Relaxed structures from a DFT study of these cases:
- interstitial F in Rh (Fm-3m)
- a neutral Rh vacancy in Rh (Fm-3m)
- F trapped at a vacancy in Rh (Fm-3m)
- F migration by the interstitial mechanism in Rh (Fm-3m)

They can include metastable forms, forms that only their symmetry keeps from distorting, and reference structures, such as a clean host or a free molecule. Many lattices were held, and may come from another functional. Learned potentials proposed many of the starting structures, and made any amorphous part.

A supercell (1 F and 108 Rh atoms), relaxed in r2SCAN:
109
Lattice="0 -11.4166 0 -11.4166 0 0 0 0 -11.4166" pbc="T T T"
Rh -11.414 -11.414 -11.413
Rh -5.711 -5.711 -11.414
Rh -7.411 -9.714 -9.713
Rh -9.714 -7.412 -9.714
Rh -3.803 -9.514 -9.514
Rh -0.003 -9.514 -9.513
Rh -5.706 -7.612 -9.513
Rh -1.906 -7.612 -9.513
Rh -7.612 -5.706 -9.513
Rh -3.801 -5.703 -9.515
Rh -0.061 -5.648 -9.521
Rh -9.514 -3.803 -9.514
Rh -5.703 -3.801 -9.515
Rh -1.913 -3.796 -9.518
Rh -7.612 -1.906 -9.514
Rh -3.796 -1.913 -9.518
Rh -0.006 -1.908 -9.515
Rh -5.648 -0.061 -9.521
Rh -9.513 -0.003 -9.513
Rh -1.908 -0.006 -9.515
F -8.563 -8.563 -8.563
Rh -5.706 -9.513 -7.612
Rh -1.906 -9.514 -7.611
Rh -3.803 -7.612 -7.611
Rh -0.003 -7.613 -7.612
Rh -9.513 -5.706 -7.612
Rh -1.908 -5.703 -7.609
Rh -5.648 -5.648 -7.603
Rh -7.612 -3.803 -7.611
Rh -3.796 -3.796 -7.607
Rh -0.006 -3.801 -7.609
Rh -9.514 -1.906 -7.611
Rh -5.703 -1.908 -7.609
Rh -1.913 -1.913 -7.607
Rh -0.061 -0.061 -7.603
Rh -7.612 -0.003 -7.612
Rh -3.801 -0.006 -7.609
Rh -9.714 -9.715 -7.411
Rh -7.412 -7.411 -7.411
Rh -5.712 -11.414 -5.711
Rh -7.612 -9.513 -5.706
Rh -3.801 -9.516 -5.703
Rh -9.513 -7.612 -5.706
Rh -1.908 -7.61 -5.703
Rh -11.414 -5.712 -5.712
Rh -3.789 -5.7 -5.7
Rh -9.516 -3.801 -5.702
Rh -5.7 -3.789 -5.7
Rh -1.903 -3.806 -5.704
Rh -7.609 -1.908 -5.702
Rh -3.806 -1.903 -5.704
Rh -0.008 -1.92 -5.7
Rh -1.92 -0.008 -5.7
Rh -0.06 -9.522 -5.648
Rh -5.648 -7.604 -5.648
Rh -7.603 -5.648 -5.648
Rh -9.522 -0.061 -5.648
Rh -9.514 -9.514 -3.802
Rh -5.703 -9.516 -3.801
Rh -1.913 -9.518 -3.796
Rh -7.612 -7.612 -3.802
Rh -3.796 -7.607 -3.796
Rh -0.006 -7.61 -3.801
Rh -9.516 -5.703 -3.801
Rh -5.7 -5.7 -3.788
Rh -1.903 -5.705 -3.806
Rh -7.607 -3.796 -3.796
Rh -3.803 -3.803 -3.802
Rh -0.004 -3.806 -3.806
Rh -9.518 -1.913 -3.796
Rh -5.705 -1.902 -3.806
Rh -1.906 -1.906 -3.802
Rh -7.609 -0.006 -3.801
Rh -3.806 -0.004 -3.806
Rh -0.008 -0.009 -3.788
Rh -7.612 -9.514 -1.906
Rh -3.796 -9.518 -1.912
Rh -0.006 -9.516 -1.907
Rh -9.514 -7.612 -1.905
Rh -5.703 -7.61 -1.907
Rh -1.913 -7.607 -1.913
Rh -7.61 -5.703 -1.907
Rh -3.806 -5.705 -1.903
Rh -0.008 -5.701 -1.92
Rh -9.518 -3.796 -1.913
Rh -5.705 -3.806 -1.903
Rh -1.906 -3.803 -1.906
Rh -7.607 -1.913 -1.913
Rh -3.803 -1.906 -1.906
Rh -0.004 -1.903 -1.902
Rh -9.516 -0.006 -1.907
Rh -5.7 -0.008 -1.919
Rh -1.903 -0.004 -1.902
Rh -5.648 -9.522 -0.06
Rh -0.061 -7.604 -0.06
Rh -9.522 -5.648 -0.06
Rh -7.604 -0.061 -0.06
Rh -9.513 -9.513 -0.002
Rh -1.908 -9.516 -0.006
Rh -7.612 -7.612 -0.003
Rh -3.801 -7.609 -0.006
Rh -1.92 -5.7 -0.008
Rh -7.609 -3.801 -0.006
Rh -3.806 -3.806 -0.004
Rh -0.008 -3.789 -0.008
Rh -9.516 -1.908 -0.006
Rh -5.7 -1.92 -0.008
Rh -1.903 -1.903 -0.004
Rh -3.789 -0.008 -0.008

A supercell (1 F and 107 Rh atoms), relaxed in r2SCAN:
108
Lattice="0 -11.4166 0 -11.4166 0 0 0 0 -11.4166" pbc="T T T"
Rh -3.794 -11.413 -11.411
Rh -1.909 -9.502 -11.408
Rh -11.415 -7.633 -11.414
Rh -1.901 -5.711 -11.415
Rh -11.412 -3.794 -11.412
Rh -9.502 -1.91 -11.408
Rh -5.71 -1.902 -11.415
Rh -1.934 -1.935 -11.395
Rh -7.632 0.001 -11.414
Rh -1.909 -11.41 -9.501
Rh -7.616 -9.516 -9.515
Rh -3.811 -9.512 -9.511
Rh 0 -9.533 -9.531
Rh -9.516 -7.617 -9.515
Rh -5.71 -7.609 -9.512
Rh -1.903 -7.615 -9.514
Rh -7.608 -5.711 -9.512
Rh -3.811 -5.71 -9.514
Rh 0.001 -5.713 -9.513
Rh -9.512 -3.812 -9.512
Rh -5.709 -3.812 -9.514
Rh -1.903 -3.813 -9.505
Rh -11.409 -1.909 -9.501
Rh -7.614 -1.904 -9.514
Rh -3.812 -1.904 -9.505
Rh -9.532 -0.001 -9.531
Rh -5.712 0 -9.513
Rh -9.515 -9.516 -7.616
Rh -5.71 -9.513 -7.608
Rh -1.903 -9.515 -7.613
Rh -7.614 -7.615 -7.614
Rh -3.805 -7.611 -7.61
Rh -0.003 -7.621 -7.619
Rh -9.512 -5.711 -7.608
Rh -5.71 -5.71 -7.611
Rh -1.904 -5.71 -7.61
Rh -7.61 -3.805 -7.61
Rh -3.807 -3.807 -7.606
Rh -0.002 -3.805 -7.614
Rh -9.514 -1.904 -7.614
Rh -5.709 -1.905 -7.61
Rh -1.904 -1.905 -7.611
Rh -11.415 0.001 -7.632
Rh -7.62 -0.004 -7.619
Rh -3.804 -0.002 -7.614
Rh -7.608 -9.513 -5.71
Rh -3.811 -9.515 -5.709
Rh 0.001 -9.514 -5.712
Rh -9.513 -7.609 -5.71
Rh -5.709 -7.612 -5.709
Rh -1.904 -7.611 -5.709
Rh -7.611 -5.71 -5.709
Rh -3.808 -5.71 -5.709
Rh 0 -5.712 -5.711
Rh -9.514 -3.811 -5.709
Rh -5.709 -3.808 -5.709
Rh -1.901 -3.808 -5.707
Rh -11.415 -1.902 -5.71
Rh -7.61 -1.905 -5.709
Rh -3.808 -1.901 -5.707
Rh -9.513 0 -5.712
Rh -5.712 -0.001 -5.711
Rh -1.901 0 -5.71
Rh -11.412 -11.413 -3.793
Rh -9.512 -9.512 -3.811
Rh -5.709 -9.515 -3.81
Rh -1.903 -9.506 -3.812
Rh -7.61 -7.611 -3.804
Rh -3.807 -7.607 -3.807
Rh -0.002 -7.615 -3.803
Rh -9.514 -5.71 -3.81
Rh -5.709 -5.71 -3.807
Rh -1.901 -5.708 -3.807
Rh -7.606 -3.807 -3.807
Rh -3.809 -3.81 -3.809
Rh 0.001 -3.792 -3.791
Rh -9.505 -1.904 -3.812
Rh -5.707 -1.901 -3.808
Rh -1.907 -1.908 -3.811
Rh -7.614 -0.002 -3.804
Rh -3.79 0 -3.79
Rh -9.501 -11.41 -1.909
Rh -1.934 -11.397 -1.934
Rh -11.409 -9.501 -1.909
Rh -7.614 -9.515 -1.903
Rh -3.812 -9.506 -1.903
Rh -9.514 -7.615 -1.903
Rh -5.709 -7.611 -1.904
Rh -1.905 -7.612 -1.904
Rh -11.415 -5.711 -1.901
Rh -7.61 -5.71 -1.904
Rh -3.808 -5.708 -1.901
Rh -9.505 -3.813 -1.903
Rh -5.707 -3.808 -1.901
Rh -1.907 -3.812 -1.906
Rh -11.396 -1.935 -1.934
Rh -7.611 -1.905 -1.904
Rh -3.811 -1.908 -1.906
Rh -5.71 0.001 -1.901
F -0.285 -0.281 -0.292
Rh -9.531 -9.532 0.001
Rh -5.712 -9.514 0.001
Rh -7.619 -7.62 -0.003
Rh -3.804 -7.615 -0.001
Rh -9.513 -5.713 0.001
Rh -5.711 -5.712 0
Rh -7.614 -3.805 -0.002
Rh -3.791 -3.792 0.001
